Relaxed structures from a DFT study of a Si dangling bond (backed by three O) near the interface of SiO2 on Si0.75Ge0.25(001) strained to Si

They can include metastable forms and reference structures, such as a clean host or a free molecule. Learned potentials proposed many of the starting structures, and made any amorphous part.

A reaction's end (FGe20H7O70Si113), relaxed in HSE06:
211
Lattice="10.8886 0 0 0 10.8886 0 0.5327 0.1803 30.2467" pbc="T T T"
O 2.867 8.204 0.168
O 8.357 2.74 0.3
Si 4.411 4.141 0.631
Si 1.697 7.123 0.606
Si 1.254 1.252 0.673
Si 3.99 9.32 0.658
Si 7.287 1.586 0.786
Si 7.452 7.378 0.825
Si 9.128 9.108 0.796
Si 9.465 3.807 0.89
Si 2.824 0.043 1.943
Si 2.835 5.434 1.864
Si 5.682 2.775 2.042
Si 8.328 5.532 2.018
Si 0.11 8.209 1.968
Si 5.587 8.2 2.004
Si 8.296 10.862 2.133
Si 0.076 2.599 2.182
Si 4.209 1.408 3.31
Si 1.52 4.074 3.319
Si 4.211 6.775 3.296
Si 1.485 9.56 3.339
Si 6.995 4.145 3.409
Si 9.719 6.821 3.393
Si 6.861 9.561 3.44
Si 9.63 1.29 3.535
Si 2.89 2.766 4.71
Si 2.873 8.18 4.663
Si 8.314 8.198 4.724
Ge 5.499 0.036 4.792
Si 8.316 2.76 4.786
Ge 0.154 5.411 4.763
Ge 5.54 5.441 4.764
Ge 0.139 10.822 4.844
Ge 1.542 6.838 6.136
Si 4.156 9.507 6.146
Ge 1.531 1.402 6.151
Ge 6.932 1.414 6.179
Si 4.196 4.076 6.169
Si 9.668 4.065 6.18
Ge 6.956 6.844 6.15
Si 9.622 9.485 6.2
Si 2.875 5.449 7.544
Si 8.312 5.433 7.524
Si 5.548 8.2 7.526
Si 11.009 8.155 7.536
Si 2.849 10.878 7.536
Si 8.297 10.89 7.546
Si 11.019 2.73 7.554
Si 5.554 2.759 7.557
Si 4.19 1.383 8.872
Si 9.64 1.376 8.912
Si 1.517 4.072 8.89
Si 6.956 4.087 8.898
Si 4.209 6.836 8.906
Si 9.655 6.794 8.881
Si 1.482 9.517 8.886
Si 6.921 9.537 8.891
Si 8.297 8.164 10.214
Si 2.885 2.742 10.264
Si 8.303 2.748 10.288
Ge 5.577 5.442 10.284
Ge 11.007 5.406 10.268
Si 2.853 8.203 10.27
Ge 5.529 10.911 10.267
Ge 10.996 10.862 10.288
Si 9.597 9.474 11.637
Ge 1.535 1.372 11.671
Ge 6.894 1.418 11.701
Si 4.22 4.071 11.683
Si 9.656 4.065 11.697
Ge 1.516 6.795 11.671
Ge 6.977 6.834 11.691
Si 4.164 9.569 11.676
Si 11.038 2.719 13.035
Si 10.935 8.11 13
Si 5.551 8.236 12.987
Si 8.227 10.819 12.979
Si 2.915 5.431 13.059
Si 8.334 5.431 13.086
Si 2.858 10.904 13.126
Si 5.532 2.786 13.151
Si 9.611 1.288 14.236
Si 1.419 9.435 14.309
Si 1.553 4.056 14.39
Si 4.265 6.888 14.362
Si 6.876 9.524 14.414
Si 4.179 1.422 14.547
Si 6.973 4.135 14.487
Si 9.641 6.803 14.483
Si 10.891 10.751 15.577
Si 8.372 2.649 15.674
Si 2.803 8.158 15.691
Ge 11.089 5.413 15.789
Ge 5.766 5.74 15.83
Si 8.255 8.209 15.79
Si 3.013 2.973 15.929
Ge 5.578 10.919 15.883
O 1.055 0.872 16.32
Si 10.068 3.622 16.949
Si 7.298 1.163 17.126
Si 4.198 4.6 17.064
Si 1.807 6.572 17.106
Si 3.96 9.616 17.077
Si 9.403 9.749 17.069
Si 0.798 2.015 17.436
O 2.304 2.627 17.425
Ge 6.931 7.171 17.496
O 3.019 5.604 17.63
O 8.364 10.905 17.621
H 3.032 10.539 17.783
O 5.014 3.979 18.328
H 9.625 4.005 18.301
O 6.8 2.019 18.422
O 1.086 7.205 18.419
O 9.982 8.956 18.384
Si 5.334 8.568 18.596
O 11.192 1.258 18.776
Si 6.309 3.405 19.09
O 7.536 4.472 19.149
Si 10.619 7.674 19.149
O 9.577 6.422 19.195
Si 8.001 6.021 19.386
O 5.936 9.848 19.45
O 4.734 7.545 19.739
Si 10.902 1.255 20.357
O 5.824 3.102 20.585
O 11.03 8.158 20.636
O 9.314 1.189 20.716
O 0.645 2.607 20.938
Si 5.632 10.407 20.942
O 4.636 0.783 20.995
O 7.744 6.308 20.978
O 0.686 10.792 20.96
O 3.239 2.955 21.222
Si 4.548 7.678 21.344
Si 4.7 2.336 21.443
O 1.591 4.962 21.628
Si 10.917 9.453 21.591
O 7.026 10.894 21.569
O 3.023 7.277 21.696
Si 8.579 0.263 21.835
Si 1.78 3.347 21.799
O 4.918 9.202 21.765
O 9.341 9.726 21.851
O 5.508 6.681 22.162
Si 6.991 6.103 22.402
Si 2.32 6.087 22.528
O 6.935 4.549 22.868
O 5.187 2.512 22.977
O 0.768 9.177 22.995
O 8.728 0.975 23.268
O 1.565 2.835 23.317
O 3.468 5.291 23.338
O 1.305 6.696 23.616
O 7.661 6.94 23.615
Si 6.163 3.488 23.826
H 1.927 3.346 24.047
Si 0.62 8.053 24.142
O 9.973 7.751 24.421
Si 8.09 1.226 24.722
O 7.179 2.56 24.665
O 5.275 4.322 24.894
Si 3.9 5.153 24.875
Si 8.559 7.217 24.929
O 7.209 10.811 25.152
H 2.359 0.295 25.403
O 2.668 4.314 25.53
O 4.087 6.601 25.546
O 1.303 8.58 25.488
O 9.335 1.497 25.718
O 8.753 5.831 25.756
O 7.942 8.37 25.891
O 5.438 8.866 26.006
O 2.766 10.697 26.122
Si 6.895 9.578 26.165
O 0.789 2.693 26.426
Si 4.54 7.682 26.665
Si 2.022 9.348 26.697
Si 2.055 3.61 26.849
Si 10.166 2.249 26.875
O 9.382 3.632 27.233
Si 9.006 5.217 27.235
O 3.201 8.385 27.263
O 3.229 2.696 27.463
H 3.101 0.47 27.643
O 6.978 10.225 27.649
O 5.398 4.169 27.667
O 5.387 6.849 27.776
O 0.919 9.8 27.785
O 1.658 4.763 27.887
O 10.239 6.043 27.913
O 5.449 1.487 28.033
O 10.342 1.154 28.06
O 7.65 5.442 28.077
Si 4.631 2.861 28.251
Si 6.064 5.487 28.349
F 3.096 0.303 28.573
Si 6.24 0.258 28.756
Si 0.608 5.558 28.819
Si 10.951 10.727 28.811
O 1.426 6.762 29.516
O 9.824 9.753 29.454
H 7.709 7.335 29.636
O 5.307 10.164 29.633
O 7.327 0.983 29.694
O 4.373 3.196 29.815
H 2.296 2.391 29.937
O 10.913 4.532 29.904
O 5.794 5.393 29.949
O 0.857 0.339 30.124

A reaction's end (FGe20H5O69Si113), relaxed in HSE06:
208
Lattice="10.8886 0 0 0 10.8886 0 0.5327 0.1803 30.2467" pbc="T T T"
O 2.827 8.192 0.176
O 8.332 2.711 0.272
Si 4.42 4.127 0.648
Si 1.671 7.096 0.613
Si 3.947 9.315 0.648
Si 1.298 1.274 0.721
Si 7.256 1.565 0.774
Si 7.472 7.38 0.785
Si 9.161 9.109 0.765
Si 9.451 3.777 0.853
Si 2.831 5.42 1.863
Si 2.83 0.029 1.986
Si 8.333 5.522 1.986
Si 0.108 8.199 1.979
Si 5.594 8.202 1.956
Si 5.69 2.769 2.061
Si 8.299 10.852 2.106
Si 0.058 2.601 2.184
Si 4.22 1.403 3.329
Si 1.514 4.067 3.321
Si 4.216 6.779 3.272
Si 7.007 4.148 3.406
Si 9.71 6.806 3.386
Si 1.479 9.547 3.357
Si 6.863 9.55 3.414
Si 9.621 1.278 3.527
Si 2.885 2.76 4.713
Si 2.881 8.171 4.662
Si 8.306 8.188 4.713
Si 8.32 2.756 4.784
Ge 0.152 5.407 4.762
Ge 5.542 5.445 4.75
Ge 0.13 10.818 4.846
Ge 5.515 10.912 4.791
Ge 1.545 6.831 6.133
Ge 6.953 6.84 6.148
Si 4.162 9.501 6.143
Ge 1.527 1.396 6.152
Ge 6.938 1.41 6.177
Si 4.197 4.077 6.159
Si 9.67 4.059 6.18
Si 9.614 9.475 6.194
Si 5.554 2.757 7.549
Si 2.877 5.444 7.542
Si 8.312 5.428 7.519
Si 5.549 8.195 7.527
Si 11.009 8.152 7.529
Si 2.852 10.872 7.531
Si 8.298 10.885 7.546
Si 11.02 2.726 7.557
Si 4.19 1.382 8.867
Si 9.641 1.371 8.912
Si 1.519 4.068 8.89
Si 6.956 4.083 8.894
Si 4.209 6.832 8.906
Si 9.656 6.791 8.877
Si 1.482 9.513 8.882
Si 6.921 9.535 8.891
Si 8.3 8.162 10.211
Si 2.887 2.738 10.263
Si 8.302 2.745 10.286
Ge 5.578 5.439 10.283
Ge 11.008 5.404 10.266
Si 2.852 8.2 10.269
Ge 5.529 10.911 10.265
Ge 10.998 10.859 10.287
Si 9.598 9.472 11.636
Ge 1.537 1.37 11.67
Ge 6.893 1.417 11.7
Si 4.221 4.067 11.683
Si 9.656 4.064 11.694
Ge 1.516 6.794 11.671
Ge 6.979 6.833 11.689
Si 4.164 9.568 11.674
Si 11.039 2.719 13.032
Si 10.936 8.109 13.001
Si 5.553 8.237 12.984
Si 8.227 10.819 12.977
Si 2.916 5.43 13.058
Si 8.335 5.431 13.084
Si 2.86 10.903 13.126
Si 5.533 2.784 13.153
Si 9.611 1.288 14.233
Si 1.421 9.435 14.308
Si 1.554 4.055 14.389
Si 4.268 6.887 14.359
Si 6.875 9.526 14.414
Si 6.974 4.137 14.487
Si 9.641 6.804 14.483
Si 4.179 1.42 14.55
Si 10.892 10.754 15.574
Si 8.372 2.65 15.672
Si 2.807 8.158 15.688
Ge 11.09 5.413 15.787
Ge 5.77 5.745 15.83
Si 8.256 8.213 15.789
Si 3.013 2.973 15.93
Ge 5.577 10.916 15.89
O 1.056 0.878 16.313
Si 10.069 3.623 16.947
Si 7.298 1.168 17.129
Si 4.201 4.601 17.062
Si 1.811 6.572 17.101
Si 3.959 9.61 17.084
Si 9.405 9.754 17.067
Si 0.797 2.016 17.435
O 2.304 2.629 17.424
Ge 6.932 7.181 17.499
O 3.023 5.605 17.626
O 8.366 10.908 17.62
H 3.025 10.536 17.779
O 5.02 3.983 18.324
H 9.623 4.007 18.297
O 6.807 2.028 18.423
O 1.092 7.213 18.411
O 9.987 8.961 18.378
Si 5.334 8.573 18.614
O 11.186 1.256 18.77
Si 6.315 3.414 19.092
O 7.54 4.483 19.147
Si 10.628 7.682 19.145
O 9.587 6.429 19.189
Si 8.01 6.031 19.382
O 5.923 9.868 19.453
O 4.759 7.547 19.766
Si 10.913 1.273 20.357
O 5.827 3.118 20.586
O 11.047 8.172 20.626
O 9.328 1.213 20.733
O 0.662 2.638 20.9
O 4.641 0.804 21.013
O 7.754 6.33 20.97
Si 5.635 10.426 20.95
O 0.695 10.809 20.96
O 3.248 2.984 21.247
Si 4.574 7.688 21.373
Si 4.707 2.358 21.457
O 1.596 4.989 21.644
Si 10.929 9.465 21.586
O 7.037 10.913 21.558
O 3.054 7.28 21.73
Si 8.59 0.27 21.836
Si 1.776 3.369 21.8
O 4.936 9.217 21.779
O 9.349 9.732 21.833
O 5.542 6.703 22.2
Si 7.031 6.126 22.41
Si 2.337 6.095 22.56
O 6.986 4.57 22.87
O 5.213 2.548 22.983
O 0.771 9.182 22.987
O 8.733 0.954 23.283
O 1.505 2.844 23.297
O 3.472 5.272 23.363
O 7.734 6.97 23.601
O 1.343 6.725 23.658
Si 6.203 3.513 23.825
H 1.967 3.228 24.046
Si 0.664 8.094 24.167
O 10.029 7.777 24.505
Si 8.087 1.218 24.73
O 7.206 2.57 24.663
O 5.336 4.364 24.895
Si 3.92 5.124 24.895
Si 8.594 7.24 24.944
O 7.185 10.818 25.165
O 1.375 8.665 25.483
O 2.749 4.212 25.554
O 4.048 6.574 25.579
O 9.317 1.463 25.747
O 8.746 5.843 25.762
O 7.957 8.388 25.901
O 5.446 8.825 25.963
F 2.858 10.686 26.085
Si 6.88 9.572 26.16
O 0.756 2.707 26.401
Si 4.544 7.668 26.66
Si 2.122 9.425 26.676
Si 10.153 2.252 26.871
Si 2.032 3.582 26.856
O 9.357 3.627 27.222
Si 8.973 5.207 27.233
O 3.243 8.419 27.276
O 3.112 2.654 27.606
O 5.297 4.166 27.67
O 6.911 10.2 27.659
O 1.615 4.804 27.816
O 5.383 6.845 27.784
O 1.077 9.955 27.773
O 5.365 1.468 28.005
O 10.178 6.042 27.953
O 10.345 1.191 28.09
O 7.599 5.388 28.055
Si 4.566 2.843 28.271
Si 6.021 5.462 28.342
Si 6.151 0.249 28.737
Si 0.579 5.542 28.804
Si 11.023 10.783 28.799
O 9.931 9.764 29.435
O 1.39 6.736 29.53
H 7.728 7.321 29.598
O 5.111 10.209 29.562
O 7.224 0.945 29.716
O 4.418 3.15 29.855
O 10.922 4.47 29.87
O 5.779 5.379 29.949
H 2.388 2.413 30.016
O 0.986 0.367 30.079
